Relaxed surfaces of ZrSnO4 (Cmmm)

Miller indices refer to the conventional cell with roughly a = 6.9 Å, b = 7.0 Å, c = 3.3 Å. A slab's termination, or an adsorbate's site, needn't be the most stable one. Unless it was free, the lattice is the bulk crystal's, which may come from another functional.

A (100) slab with H2O added as an adsorbate (2 H, 25 O, 6 Sn and 6 Zr atoms), relaxed in r2SCAN with the first 12 atoms held:
39
Lattice="6.4361 0 0 0 6.866 0 0 0 24.4707" pbc="T T F"
O 1.609 -0.001 6.312
O 4.828 -0.001 6.312
Zr 0 0 7.448
Zr 3.218 0 7.449
O 0 2.177 7.387
O 3.219 2.177 7.387
O 0.001 4.688 7.387
O 3.218 4.688 7.388
Sn 1.609 3.433 7.649
Sn 4.828 3.433 7.649
O 1.608 0 8.95
O 4.827 0 8.95
O 4.824 3.448 9.644
O 1.612 3.456 9.645
Sn 1.609 0.017 10.947
Sn 4.828 0.018 10.98
O 3.22 1.362 10.98
O 6.434 1.362 10.975
Zr 3.235 3.443 11.029
Zr 6.42 3.443 11.02
O 0.001 5.529 11.026
O 3.217 5.529 11.031
O 1.605 3.37 12.296
O 4.833 3.426 12.384
O 1.604 0.075 13.002
O 4.833 0.09 13.05
Sn 1.613 3.442 14.281
Zr 0.058 0.029 14.421
Zr 3.16 0.032 14.413
O 0.077 4.766 14.37
O 3.148 4.768 14.353
O 3.199 2.172 14.536
Sn 4.822 3.514 14.49
O 0.018 2.182 14.6
O 1.612 0.01 15.617
O 4.825 6.65 15.74
H 4.811 5.853 16.313
O 4.711 3.932 16.446
H 5.32 3.413 16.981

A (100) slab (24 O, 6 Sn and 6 Zr atoms), relaxed in r2SCAN with the first 12 atoms held:
36
Lattice="6.4361 0 0 0 6.866 0 0 0 24.4707" pbc="T T F"
O 1.609 -0.001 6.312
O 4.828 -0.001 6.312
Zr 0 0 7.448
Zr 3.218 0 7.449
O 0 2.177 7.387
O 3.219 2.177 7.387
O 0.001 4.688 7.387
O 3.218 4.688 7.388
Sn 1.609 3.433 7.649
Sn 4.828 3.433 7.649
O 1.608 0 8.95
O 4.827 0 8.95
O 1.61 3.435 9.638
O 4.827 3.434 9.638
Sn 1.609 0 10.984
Sn 4.827 0.001 10.984
O 0.001 1.363 10.98
O 3.217 1.363 10.981
Zr 0 3.432 10.983
Zr 3.218 3.432 10.986
O 0 5.501 10.988
O 3.218 5.501 10.989
O 1.608 3.42 12.332
O 4.828 3.42 12.332
O 1.609 6.859 13.018
O 4.828 6.862 13.017
Sn 1.609 3.413 14.32
Sn 4.828 3.409 14.32
Zr 0 6.845 14.519
Zr 3.218 6.846 14.52
O 0.001 2.157 14.589
O 3.217 2.157 14.587
O 0 4.668 14.576
O 3.22 4.668 14.574
O 1.609 6.836 15.655
O 4.827 6.839 15.654
